Relaxed structures from a DFT study of interstitial H in amorphous In-Sn oxide (In:Sn = 9:1)

They can include metastable forms and reference structures, such as a clean host or a free molecule. Learned potentials proposed many of the starting structures, and made any amorphous part.

A periodic cell (HIn54O93Sn6, charge +1), relaxed in r2SCAN:
154
Lattice="12.6583 0 0 0 12.6583 0 0 0 12.6583" pbc="T T T"
O 9.746 3.438 0.109
O 9.966 9.32 0.093
O 6.458 8.915 0.154
In 7.972 10.439 0.171
O 11.179 6.413 0.315
O 3.722 10.095 0.251
O 3.149 3.292 0.477
Sn 5.141 3.118 0.671
O 8.92 12.145 0.856
In 11.069 0.422 1.037
O 3.887 6.385 0.958
In 4.34 12.044 1.041
O 5.402 1.186 1.09
O 7.286 3.089 1.136
In 9.303 7.543 1.104
In 7.52 0.946 1.246
In 1.859 1.746 1.231
In 11.832 9.565 1.349
In 2.224 5.034 1.36
In 2.684 8.278 1.497
O 1.304 9.995 1.545
O 1.001 6.788 1.794
O 6.652 6.811 2.041
In 9.365 3.7 2.111
O 11.661 4.088 2.108
O 5.896 11.177 2.15
O 8.264 9.139 2.172
O 11.588 11.405 2.177
In 6.072 9.057 2.264
O 0.215 1.079 2.415
O 9.864 1.607 2.382
O 9.586 5.873 2.417
Sn 11.791 6.128 2.359
O 2.888 0.218 2.545
O 5.035 4.042 2.573
O 11.053 8.078 2.553
O 1.676 3.402 2.715
In 0.936 11.752 2.751
In 4.758 6.201 2.892
O 4.195 8.363 2.974
O 7.018 1.068 3.317
O 2.824 5.81 3.673
In 7.944 6.21 3.709
In 12.431 2.671 3.766
In 6.321 2.911 3.847
O 8.132 4.089 3.823
In 6.409 11.886 4.057
In 9.623 0.523 4.157
In 8.697 9.609 4.168
O 12.314 6.235 4.33
In 2.907 3.873 4.424
O 6.509 9.584 4.378
O 8.379 11.615 4.515
In 3.031 0.592 4.617
O 4.285 2.279 4.629
O 6.007 6.349 4.576
O 0.636 8.79 4.56
H 4.061 10.951 4.559
O 1.625 11.755 4.66
In 11.302 8.032 4.822
O 11.565 0.893 4.88
O 11.069 3.866 4.918
In 1.72 7.069 4.906
O 8.996 7.578 4.893
O 10.551 9.955 4.968
O 4.517 11.684 5.001
O 8.574 1.728 5.443
O 1.252 3.064 5.446
In 9.188 3.671 5.736
In 5.221 8.697 5.681
O 6.371 3.511 5.943
O 3.119 8.532 5.937
In 1.302 10.165 5.881
O 3.969 4.972 6.115
In 12.477 4.445 6.448
Sn 5.95 5.454 6.366
O 8.127 5.386 6.564
O 3.141 0.925 6.737
In 4.878 2.294 6.747
O 1.165 6.207 6.739
O 12.347 11.237 6.743
O 6.075 0.551 6.85
Sn 11.68 0.593 6.856
O 6.318 7.422 6.935
O 10.92 8.035 7.009
In 8.802 7.41 7.06
In 10.492 10.266 7.074
O 9.902 12.409 7.213
In 8.146 0.976 7.326
O 11.827 2.529 7.349
O 8.544 9.541 7.389
O 4.964 9.917 7.425
O 2.5 10.966 7.531
In 4.427 11.956 7.479
O 8.981 2.947 7.783
In 1.783 2.084 7.921
In 2.887 5.305 7.858
O 11.179 5.326 7.908
O 1.049 8.913 8.014
Sn 3.143 9.076 8.052
O 1.243 4.055 8.206
O 3.818 3.054 8.322
In 12.378 7.129 8.296
O 0.426 0.476 8.359
O 5.812 5.21 8.445
O 3.763 7.204 8.474
In 7.813 4.48 8.608
In 0.66 10.994 8.704
In 10.756 3.401 8.982
O 8.148 6.783 9.008
In 6.02 7.346 9.049
In 7.699 10.51 8.959
O 11.305 10.478 9.146
O 7.745 12.599 9.168
O 4.512 12.541 9.496
O 6.356 9.277 9.731
O 6.836 2.939 9.769
O 10.672 1.446 9.877
O 0.988 6.57 9.937
In 4.916 3.782 10.037
O 3.245 5.051 10.108
O 3.23 9.398 10.111
O 1.619 2.079 10.175
O 9.16 4.474 10.216
O 11.03 7.806 10.295
In 1.292 4.269 10.361
O 11.917 4.048 10.536
O 1.332 11.773 10.54
In 6.204 0.681 10.555
In 12.525 0.82 10.638
In 9.502 6.479 10.608
In 3.059 7.136 10.586
In 3.088 0.732 10.741
O 8.888 10.641 10.731
In 9.359 0.141 10.753
O 5.112 7.293 10.977
Sn 10.808 9.874 10.96
O 4.72 2.061 11.285
In 5.119 9.723 11.323
O 7.894 1.288 11.713
In 7.96 3.437 11.683
O 11.152 12.004 11.684
In 0.111 7.082 11.812
O 12.514 9.399 11.943
In 1.861 10.242 11.898
O 6.12 11.576 11.851
O 5.908 4.517 11.986
O 8.239 6.596 12.225
O 2.019 7.996 12.162
O 0.922 4.965 12.361
O 2.626 0.131 12.643
O 12.492 1.751 12.58
In 11.75 3.803 12.58
In 6.145 6.607 12.627

A periodic cell (HIn54O93Sn6, charge +1), relaxed in HSE06:
154
Lattice="12.6583 0 0 0 12.6583 0 0 0 12.6583" pbc="T T T"
O 2.603 0.19 0.016
O 9.737 3.524 0.111
O 6.452 8.921 0.145
O 9.985 9.347 0.102
O 3.722 10.177 0.177
In 7.986 10.442 0.152
O 11.221 6.462 0.344
O 3.164 3.263 0.454
Sn 5.154 3.103 0.651
O 8.899 12.139 0.916
In 11.04 0.405 1.042
O 5.396 1.149 1.024
O 3.845 6.357 0.968
O 7.282 3.052 1.084
In 9.341 7.56 1.097
In 4.269 12.055 1.097
In 7.496 0.934 1.223
In 1.863 1.768 1.271
In 2.225 5.01 1.301
In 11.859 9.569 1.345
In 2.645 8.233 1.504
O 1.325 9.981 1.558
O 1.036 6.746 1.842
O 6.623 6.804 2.024
In 9.383 3.709 2.112
O 11.661 4.11 2.105
O 5.84 11.156 2.134
O 11.635 11.413 2.148
In 6.061 9.045 2.243
O 8.25 9.117 2.166
O 9.905 1.625 2.4
O 9.586 5.894 2.407
Sn 11.805 6.142 2.359
O 0.247 1.095 2.454
O 5.053 4.024 2.533
O 2.889 0.229 2.573
O 11.079 8.098 2.553
O 1.691 3.448 2.682
In 0.953 11.76 2.753
In 4.744 6.189 2.877
O 4.188 8.354 2.912
O 6.963 1.087 3.289
In 7.934 6.204 3.677
In 12.398 2.68 3.765
In 6.306 2.931 3.839
O 8.139 4.081 3.797
O 2.872 5.836 3.785
In 6.412 11.885 3.993
In 8.679 9.602 4.149
In 9.622 0.536 4.162
O 12.292 6.261 4.324
In 2.869 3.882 4.426
O 6.489 9.576 4.367
O 8.377 11.618 4.421
O 6.016 6.242 4.543
In 3.047 0.582 4.641
O 4.243 2.301 4.634
O 0.617 8.791 4.628
H 4.089 10.984 4.563
O 1.664 11.727 4.647
In 11.284 8.039 4.823
O 11.547 0.889 4.899
O 11.043 3.866 4.929
In 1.695 7.078 4.922
O 8.96 7.576 4.881
O 10.507 9.937 4.992
O 4.557 11.711 4.993
O 8.561 1.713 5.446
O 1.191 3.102 5.38
In 9.164 3.659 5.729
In 5.214 8.768 5.721
O 6.376 3.505 5.921
In 1.302 10.184 5.904
O 3.123 8.562 5.955
O 3.987 4.861 6.197
Sn 5.95 5.44 6.355
In 12.468 4.403 6.464
O 8.123 5.383 6.572
O 3.143 0.928 6.74
In 4.864 2.337 6.74
O 1.161 6.196 6.744
O 12.338 11.248 6.753
O 6.05 0.602 6.939
Sn 11.67 0.604 6.868
O 6.268 7.414 6.905
In 8.787 7.421 7.035
O 10.904 8.021 7.01
In 10.489 10.267 7.084
O 9.899 12.413 7.216
In 8.135 0.978 7.329
O 11.767 2.529 7.345
O 8.55 9.541 7.417
O 4.939 9.963 7.445
In 4.422 11.998 7.543
O 2.493 10.984 7.558
O 8.96 2.946 7.782
In 2.864 5.343 7.856
O 11.232 5.312 7.934
In 1.854 2.041 8.011
O 1.05 8.927 8.02
Sn 3.131 9.097 8.062
O 1.292 4.005 8.182
O 0.432 0.498 8.346
In 12.389 7.127 8.266
O 3.867 2.926 8.412
O 5.824 5.208 8.431
O 3.748 7.222 8.473
In 7.821 4.491 8.606
In 0.652 11.02 8.71
In 10.744 3.389 8.984
O 8.132 6.804 8.979
In 6 7.336 9.029
In 7.701 10.487 8.99
O 11.319 10.465 9.153
O 7.75 12.575 9.159
O 4.502 12.505 9.577
O 6.329 9.261 9.704
O 6.868 2.991 9.804
O 10.693 1.418 9.858
O 0.981 6.564 9.92
In 4.936 3.796 10.042
O 3.24 5.049 10.073
O 3.229 9.379 10.113
O 1.625 2.064 10.218
O 9.177 4.508 10.2
In 1.286 4.271 10.337
O 11.02 7.812 10.324
O 11.944 3.936 10.537
In 6.23 0.656 10.568
In 9.465 6.518 10.575
In 3.072 7.13 10.585
O 1.31 11.77 10.556
In 9.373 0.122 10.701
In 12.526 0.825 10.673
O 8.919 10.621 10.716
In 3.123 0.778 10.803
O 5.12 7.261 10.966
Sn 10.827 9.881 10.969
O 4.776 2.068 11.279
In 5.142 9.748 11.315
O 7.942 1.272 11.686
In 7.977 3.424 11.667
O 11.128 11.998 11.685
In 0.099 7.088 11.775
O 6.264 11.526 11.775
O 12.526 9.399 11.946
In 1.872 10.212 11.858
O 5.905 4.529 11.997
O 8.258 6.658 12.214
O 2.016 7.977 12.156
O 0.904 4.962 12.333
O 12.434 1.73 12.612
In 11.751 3.786 12.581
In 6.174 6.614 12.61

A periodic cell (HIn54O93Sn6, charge +1), relaxed in r2SCAN:
154
Lattice="12.6583 0 0 0 12.6583 0 0 0 12.6583" pbc="T T T"
O 9.758 3.408 0.125
O 10.014 9.295 0.098
O 6.515 8.866 0.151
In 8.01 10.407 0.215
O 11.193 6.374 0.314
O 3.754 10.073 0.26
O 3.276 3.263 0.482
O 5.499 1.224 0.725
O 8.963 12.196 0.664
Sn 5.247 3.2 0.87
In 4.434 12.056 0.948
O 3.928 6.359 0.964
In 11.116 0.441 1.061
In 9.328 7.513 1.08
In 1.947 1.741 1.235
O 7.34 3.155 1.216
In 7.598 0.995 1.256
In 2.262 5.021 1.353
In 11.86 9.563 1.354
In 2.715 8.282 1.495
O 1.335 9.991 1.539
O 0.995 6.798 1.708
O 6.665 6.792 2.027
O 6.002 11.157 2.029
In 9.389 3.696 2.135
O 11.682 4.069 2.135
O 8.298 9.13 2.133
In 6.09 9.026 2.245
O 11.647 11.415 2.158
O 0.267 1.105 2.402
O 9.773 1.555 2.382
O 9.608 5.864 2.417
Sn 11.811 6.121 2.36
O 3.016 0.204 2.503
O 11.077 8.07 2.549
O 1.738 3.39 2.697
O 5.064 4.036 2.726
In 1.015 11.78 2.693
In 4.764 6.214 2.925
O 4.213 8.355 2.977
O 6.798 1.057 3.215
O 2.792 5.816 3.623
In 7.968 6.206 3.705
In 12.485 2.686 3.788
O 8.168 4.087 3.858
In 6.398 2.879 4.019
In 6.335 11.831 3.993
In 8.712 9.617 4.13
In 9.593 0.551 4.24
O 12.337 6.242 4.327
O 6.542 9.542 4.323
O 8.347 11.631 4.336
In 2.948 3.874 4.42
O 6.059 6.287 4.541
O 0.65 8.804 4.548
In 3.229 0.451 4.596
O 1.549 11.924 4.643
O 4.301 2.27 4.683
In 11.317 8.048 4.82
O 11.534 0.949 4.877
O 11.06 3.866 4.93
In 1.738 7.071 4.925
O 9.023 7.59 4.869
O 10.547 9.973 4.949
O 4.651 11.67 5.154
O 8.398 1.757 5.433
O 1.243 3.166 5.45
In 5.15 8.878 5.641
In 9.187 3.683 5.755
In 1.34 10.254 5.769
O 3.079 8.54 5.939
O 6.336 3.557 6.048
O 3.93 5.102 6.053
In 12.453 4.505 6.446
Sn 5.915 5.519 6.363
O 8.122 5.42 6.564
O 12.333 11.229 6.701
Sn 11.675 0.585 6.843
O 3.111 0.94 6.772
In 4.825 2.323 6.802
O 1.138 6.257 6.759
O 6.258 7.494 6.869
In 8.789 7.444 7.03
O 10.915 8.048 7.001
In 10.482 10.268 7.053
O 9.855 12.446 7.1
O 6.036 0.689 7.247
In 4.43 11.92 7.297
In 8.127 1.035 7.419
O 11.869 2.521 7.362
O 8.528 9.578 7.373
O 4.923 9.878 7.49
O 2.455 10.939 7.462
O 8.994 2.974 7.781
In 2.87 5.298 7.843
In 1.686 2.127 7.853
O 11.153 5.341 7.924
Sn 3.081 9.057 8.037
O 1.187 4.105 8.212
O 1.022 8.892 8.153
O 3.724 3.217 8.252
In 12.354 7.141 8.345
O 0.389 0.447 8.356
O 5.792 5.277 8.435
O 3.713 7.204 8.506
In 7.811 4.543 8.594
In 0.63 10.974 8.671
In 10.756 3.401 8.993
O 8.136 6.829 8.984
In 5.997 7.401 8.99
In 7.752 10.513 9.002
O 11.263 10.505 9.125
O 7.769 12.595 9.266
O 4.273 12.086 9.494
O 6.389 9.281 9.74
H 3.968 11.167 9.687
O 6.858 3.063 9.792
O 10.595 1.431 9.883
In 4.901 3.778 10.013
O 0.977 6.546 9.99
O 1.543 2.074 10.12
O 3.287 9.516 10.091
O 9.185 4.513 10.197
O 3.242 5.031 10.161
O 11.036 7.826 10.275
In 1.282 4.261 10.356
O 1.309 11.751 10.521
In 6.215 0.63 10.627
In 12.46 0.823 10.603
O 11.914 4.021 10.552
In 9.5 6.516 10.572
In 3.066 7.096 10.588
In 2.938 0.657 10.676
O 4.599 1.856 10.789
O 8.904 10.608 10.777
In 9.345 0.131 10.906
O 5.121 7.299 10.97
Sn 10.841 9.88 10.959
In 5.158 9.621 11.362
O 7.87 1.371 11.724
In 7.978 3.5 11.68
O 11.202 11.971 11.671
O 6.089 11.531 11.821
In 0.157 7.068 11.876
O 12.548 9.375 11.942
In 1.886 10.244 11.901
O 5.891 4.463 12.029
O 2.078 8.008 12.147
O 8.252 6.539 12.214
O 0.952 4.898 12.383
O 2.636 0.099 12.629
O 12.479 1.73 12.565
In 11.759 3.786 12.592
In 6.154 6.576 12.619

A periodic cell (HIn54O93Sn6, charge +1), relaxed in HSE06:
154
Lattice="12.6583 0 0 0 12.6583 0 0 0 12.6583" pbc="T T T"
O 2.636 0.159 0.02
O 9.735 3.581 0.132
O 6.534 8.958 0.14
O 10.068 9.296 0.128
O 3.722 10.052 0.224
In 8.138 10.336 0.295
O 11.244 6.407 0.359
O 3.332 3.293 0.479
O 8.933 12.188 0.694
O 5.489 1.27 0.791
Sn 5.293 3.244 0.867
In 4.471 12.053 0.867
O 3.922 6.355 0.973
In 11.084 0.417 1.053
In 9.403 7.494 1.095
O 7.366 3.145 1.198
In 7.57 0.995 1.253
In 2.273 5.026 1.309
In 2.144 1.768 1.364
In 11.912 9.555 1.366
In 2.72 8.268 1.47
O 1.355 9.97 1.545
O 1.049 6.765 1.761
O 6.646 6.817 2.017
O 6.002 11.172 2.018
In 9.402 3.71 2.145
O 11.7 4.076 2.139
O 11.714 11.432 2.108
In 6.09 9.048 2.234
O 8.316 9.093 2.156
O 0.368 1.146 2.364
O 9.799 1.571 2.372
O 9.622 5.874 2.439
Sn 11.858 6.119 2.371
O 3.099 0.19 2.523
O 11.124 8.071 2.556
In 1.078 11.805 2.622
O 1.801 3.445 2.688
O 5.114 4.064 2.707
In 4.758 6.235 2.926
O 4.225 8.367 2.926
O 6.854 1.085 3.242
O 2.836 5.851 3.71
In 7.96 6.205 3.687
In 12.477 2.677 3.768
O 8.175 4.087 3.857
In 6.384 2.905 4.003
In 6.344 11.85 3.963
In 9.571 0.575 4.22
In 8.688 9.609 4.154
O 12.329 6.249 4.334
O 6.522 9.55 4.322
O 8.357 11.629 4.274
In 2.929 3.906 4.45
O 6.066 6.25 4.536
In 3.244 0.454 4.606
O 0.629 8.788 4.625
O 1.582 11.906 4.582
O 4.277 2.297 4.68
In 11.301 8.032 4.824
O 11.516 0.934 4.87
O 11.047 3.844 4.935
O 8.99 7.582 4.876
In 1.729 7.076 4.958
O 10.517 9.939 4.973
O 4.704 11.739 5.17
O 1.202 3.182 5.39
O 8.43 1.744 5.467
In 5.155 8.881 5.66
In 9.181 3.676 5.762
In 1.307 10.294 5.75
O 3.099 8.523 5.941
O 6.337 3.552 6.03
O 3.953 5.047 6.106
Sn 5.923 5.509 6.363
In 12.45 4.451 6.453
O 8.117 5.41 6.587
O 12.317 11.242 6.702
Sn 11.651 0.589 6.837
O 3.11 0.947 6.759
In 4.827 2.333 6.79
O 1.148 6.216 6.771
O 6.23 7.48 6.868
In 8.787 7.434 7.028
O 10.905 8.021 7.006
In 10.487 10.254 7.062
O 9.853 12.432 7.128
O 6.028 0.72 7.312
In 4.424 11.934 7.297
In 8.131 1.021 7.429
O 11.814 2.508 7.36
O 8.541 9.563 7.401
O 2.428 10.925 7.431
O 4.889 9.894 7.476
O 8.965 2.971 7.794
In 1.733 2.074 7.926
In 2.871 5.276 7.857
O 11.185 5.316 7.924
Sn 3.062 9.051 8.017
O 1.211 4.043 8.2
O 1.018 8.883 8.17
O 0.379 0.447 8.343
O 3.744 3.178 8.274
In 12.372 7.114 8.306
O 5.799 5.271 8.439
O 3.701 7.203 8.51
In 7.791 4.527 8.599
In 0.628 10.976 8.666
In 10.737 3.388 8.993
O 8.113 6.851 8.973
In 5.978 7.4 8.988
In 7.768 10.477 9.028
O 11.273 10.462 9.121
O 7.763 12.558 9.274
O 4.156 12.125 9.442
O 6.344 9.295 9.711
H 3.886 11.209 9.654
O 6.844 3.053 9.82
O 10.57 1.402 9.852
In 4.891 3.775 10.024
O 0.963 6.52 9.965
O 3.227 5.022 10.149
O 3.264 9.5 10.072
O 1.52 2.05 10.155
O 9.157 4.534 10.184
In 1.254 4.255 10.341
O 11.021 7.814 10.319
O 11.9 3.987 10.547
In 9.457 6.536 10.549
O 1.293 11.739 10.535
In 6.215 0.684 10.577
In 12.423 0.801 10.599
In 3.072 7.085 10.576
In 2.93 0.665 10.732
O 4.588 1.869 10.806
O 8.891 10.566 10.808
In 9.333 0.107 10.879
O 5.125 7.31 10.981
Sn 10.854 9.878 10.964
In 5.155 9.659 11.345
O 11.157 11.917 11.626
O 7.881 1.352 11.719
In 7.99 3.485 11.678
In 0.125 7.062 11.818
In 1.889 10.174 11.837
O 5.843 11.644 11.76
O 12.557 9.361 11.939
O 5.932 4.497 12.032
O 2.056 7.953 12.129
O 8.269 6.646 12.214
O 0.934 4.873 12.369
O 12.247 1.69 12.516
In 11.752 3.757 12.591
In 6.184 6.611 12.615

A periodic cell (HIn54O93Sn6, charge -1), relaxed in r2SCAN:
154
Lattice="12.6583 0 0 0 12.6583 0 0 0 12.6583" pbc="T T T"
O 9.693 3.524 0.114
O 6.352 8.939 0.077
O 10.037 9.306 0.087
O 3.75 10.234 0.115
In 8.029 10.392 0.149
O 11.196 6.407 0.323
O 3.21 3.306 0.418
O 9.011 12.231 0.695
Sn 5.174 3.174 0.761
O 3.888 6.369 0.931
O 5.356 1.204 0.986
In 11.104 0.422 1.097
In 9.337 7.526 1.067
In 4.271 12.074 1.084
In 7.446 0.881 1.167
In 1.857 1.778 1.188
O 7.274 3.063 1.22
In 2.236 5.026 1.318
In 11.885 9.534 1.34
In 2.643 8.226 1.512
O 1.348 9.971 1.538
O 0.987 6.779 1.774
O 6.656 6.833 1.985
In 9.356 3.67 2.127
O 11.66 4.083 2.097
O 8.265 9.183 2.058
O 5.846 11.19 2.145
In 6.039 9.068 2.19
O 11.641 11.371 2.168
O 0.252 1.063 2.407
O 9.939 1.629 2.445
O 9.581 5.865 2.391
Sn 11.79 6.114 2.361
O 11.054 8.074 2.549
O 2.928 0.178 2.574
O 1.694 3.394 2.62
O 5.005 4.03 2.632
In 0.983 11.752 2.75
In 4.752 6.215 2.866
O 4.175 8.36 2.925
O 7.023 1.017 3.263
O 2.808 5.782 3.63
In 12.395 2.662 3.737
In 7.946 6.186 3.673
O 8.151 4.06 3.828
In 6.357 2.877 3.864
In 8.728 9.6 4.069
In 6.374 11.829 4.06
In 9.535 0.577 4.205
In 2.929 3.79 4.346
O 12.308 6.216 4.323
O 6.562 9.494 4.283
O 8.378 11.591 4.423
O 6.042 6.192 4.471
O 4.33 2.19 4.58
O 0.643 8.739 4.567
In 3.297 0.292 4.653
O 1.613 11.763 4.671
O 9.007 7.584 4.82
In 11.308 8.015 4.824
O 11.515 0.899 4.857
O 11.007 3.869 4.883
In 1.733 7.008 4.928
O 10.555 9.944 4.937
O 1.168 3.166 5.309
O 4.756 11.545 5.312
O 8.434 1.728 5.499
In 5.134 9.082 5.674
In 9.163 3.669 5.762
O 6.341 3.545 5.931
O 3.08 8.58 5.94
In 1.33 10.149 5.852
O 3.91 4.978 6.035
Sn 5.884 5.505 6.308
In 12.453 4.38 6.448
O 8.099 5.427 6.519
O 3.195 0.914 6.68
In 4.871 2.307 6.716
O 12.352 11.255 6.708
Sn 11.669 0.61 6.826
O 1.15 6.169 6.759
O 6.227 7.513 6.789
In 8.731 7.462 6.973
O 10.879 8.036 6.989
In 10.488 10.28 7.035
O 9.881 12.423 7.16
O 11.606 2.539 7.3
O 6.043 0.702 7.363
O 8.519 9.592 7.356
In 8.158 1.026 7.454
O 2.484 10.949 7.548
O 4.928 9.856 7.619
In 4.429 11.947 7.648
O 8.923 3.001 7.81
In 2.867 5.215 7.834
O 11.181 5.318 7.895
O 0.986 8.908 7.998
In 1.935 1.957 8.119
Sn 3.063 9.026 8.063
O 1.217 3.913 8.174
O 3.83 3.152 8.269
In 12.354 7.113 8.278
O 0.334 0.52 8.386
O 5.77 5.271 8.357
O 3.69 7.153 8.432
In 7.761 4.567 8.576
In 0.637 11.03 8.671
H 2.976 0.533 8.896
O 8.115 6.844 8.926
In 5.96 7.434 8.919
In 10.704 3.408 9.014
In 7.762 10.513 9.002
O 11.297 10.47 9.105
O 7.868 12.59 9.277
O 6.831 3.062 9.778
O 6.476 9.235 9.828
O 0.988 6.557 9.918
O 4.741 11.915 9.853
O 10.616 1.492 10.007
In 4.896 3.798 10.052
O 3.191 4.999 10.108
O 3.204 9.314 10.108
O 9.123 4.544 10.186
O 1.528 2.107 10.347
In 1.232 4.248 10.34
O 11.043 7.813 10.263
In 6.246 0.652 10.544
O 11.839 4.185 10.535
In 9.468 6.544 10.518
O 1.286 11.713 10.549
In 3.103 7.085 10.58
In 3.078 0.607 10.698
In 12.496 0.816 10.674
O 5.159 7.051 10.818
O 8.953 10.596 10.752
Sn 10.867 9.88 10.943
In 9.358 0.138 10.951
O 4.685 1.947 11.062
In 5.147 10.067 11.174
O 7.86 1.401 11.713
In 7.927 3.519 11.677
O 11.223 11.949 11.677
In 0.119 7.04 11.787
In 1.885 10.149 11.822
O 12.552 9.331 11.928
O 5.915 4.499 12.034
O 6.432 11.639 11.988
O 8.252 6.653 12.172
O 2.053 7.942 12.164
O 0.907 4.944 12.355
O 2.583 0.193 12.646
O 12.398 1.776 12.611
In 11.703 3.828 12.566
In 6.152 6.706 12.556

A periodic cell (HIn54O93Sn6, charge -1), relaxed in HSE06:
154
Lattice="12.6583 0 0 0 12.6583 0 0 0 12.6583" pbc="T T T"
O 2.591 0.243 0.015
O 3.746 10.307 0.048
O 9.678 3.622 0.12
O 6.343 8.945 0.071
O 10.051 9.336 0.098
In 8.036 10.39 0.149
O 11.226 6.445 0.346
O 3.267 3.292 0.449
O 8.997 12.232 0.709
Sn 5.226 3.196 0.798
O 5.395 1.21 0.882
O 3.854 6.345 0.96
In 11.071 0.418 1.098
In 9.376 7.544 1.059
In 4.29 12.095 1.064
In 7.471 0.905 1.18
O 7.307 3.056 1.214
In 1.976 1.783 1.291
In 2.236 5.008 1.286
In 11.9 9.552 1.332
In 2.607 8.183 1.525
O 1.361 9.956 1.549
O 1.005 6.739 1.801
O 6.626 6.833 1.978
In 9.362 3.684 2.132
O 11.657 4.095 2.106
O 8.254 9.167 2.051
O 5.827 11.184 2.13
O 11.694 11.398 2.134
In 6.028 9.071 2.175
O 0.303 1.099 2.407
O 9.58 5.891 2.387
Sn 11.794 6.125 2.36
O 9.921 1.629 2.455
O 11.079 8.096 2.542
O 2.979 0.2 2.587
O 1.733 3.434 2.632
O 5.051 4.038 2.644
In 1.02 11.772 2.72
In 4.74 6.223 2.873
O 4.171 8.363 2.877
O 6.918 1.044 3.246
In 7.935 6.194 3.648
In 12.394 2.672 3.74
O 2.829 5.817 3.705
O 8.159 4.072 3.826
In 6.353 2.897 3.901
In 6.365 11.838 4.028
In 8.703 9.601 4.057
In 9.57 0.576 4.228
O 12.28 6.242 4.313
O 6.541 9.506 4.279
O 8.381 11.61 4.282
In 2.913 3.83 4.387
O 6.046 6.165 4.466
O 4.29 2.225 4.611
O 0.624 8.737 4.632
O 1.653 11.743 4.633
In 3.312 0.303 4.676
O 8.973 7.59 4.812
In 11.288 8.025 4.819
O 11.53 0.898 4.876
O 11.006 3.851 4.909
In 1.71 7.018 4.958
O 10.508 9.931 4.954
O 1.146 3.188 5.292
O 4.778 11.578 5.304
O 8.444 1.72 5.493
In 5.135 9.095 5.687
In 9.154 3.667 5.759
O 6.34 3.546 5.942
O 3.084 8.594 5.943
In 1.335 10.175 5.854
O 3.928 4.962 6.07
Sn 5.89 5.507 6.306
In 12.452 4.348 6.475
O 8.101 5.427 6.528
O 3.204 0.903 6.704
In 4.869 2.312 6.728
O 12.347 11.254 6.71
Sn 11.661 0.606 6.844
O 1.155 6.145 6.768
O 6.206 7.513 6.785
In 8.723 7.468 6.961
O 10.87 8.017 6.984
In 10.495 10.266 7.045
O 9.874 12.42 7.138
O 11.596 2.525 7.317
O 6.044 0.712 7.357
O 8.531 9.589 7.376
In 8.152 1.023 7.451
O 4.902 9.874 7.607
O 2.472 10.941 7.554
In 4.429 11.954 7.664
O 8.908 2.998 7.804
In 2.875 5.199 7.845
O 11.217 5.304 7.914
O 0.989 8.898 8.01
Sn 3.055 9.021 8.056
In 1.952 1.934 8.159
O 1.241 3.885 8.175
O 3.84 3.145 8.28
O 5.781 5.276 8.344
In 12.369 7.102 8.258
O 0.335 0.511 8.379
O 3.679 7.15 8.434
In 7.764 4.576 8.573
In 0.636 11.03 8.676
H 2.937 0.486 8.918
O 8.106 6.857 8.909
In 5.947 7.415 8.917
In 10.691 3.395 9.017
In 7.763 10.489 9.017
O 11.309 10.443 9.102
O 7.851 12.566 9.266
O 6.84 3.122 9.804
O 6.44 9.228 9.795
O 0.972 6.542 9.921
O 4.733 11.909 9.852
O 10.603 1.456 9.96
In 4.895 3.79 10.062
O 3.184 4.987 10.111
O 3.196 9.286 10.097
O 9.132 4.568 10.17
In 1.22 4.236 10.333
O 11.028 7.816 10.29
O 1.504 2.091 10.367
O 11.845 4.109 10.541
In 9.443 6.567 10.497
In 6.243 0.62 10.573
In 3.104 7.073 10.574
O 1.274 11.699 10.562
In 3.061 0.604 10.718
In 12.47 0.81 10.681
O 8.954 10.571 10.745
O 5.159 7.019 10.82
In 9.351 0.122 10.915
Sn 10.874 9.883 10.945
O 4.681 1.918 10.976
In 5.15 10.075 11.156
O 11.192 11.922 11.639
O 7.882 1.394 11.695
In 7.941 3.512 11.663
In 0.11 7.04 11.769
In 1.893 10.112 11.791
O 12.556 9.326 11.93
O 6.463 11.608 11.955
O 5.935 4.497 12.061
O 8.268 6.718 12.165
O 2.053 7.921 12.163
O 0.893 4.917 12.35
In 6.181 6.723 12.546
O 12.258 1.737 12.597
In 11.699 3.795 12.572
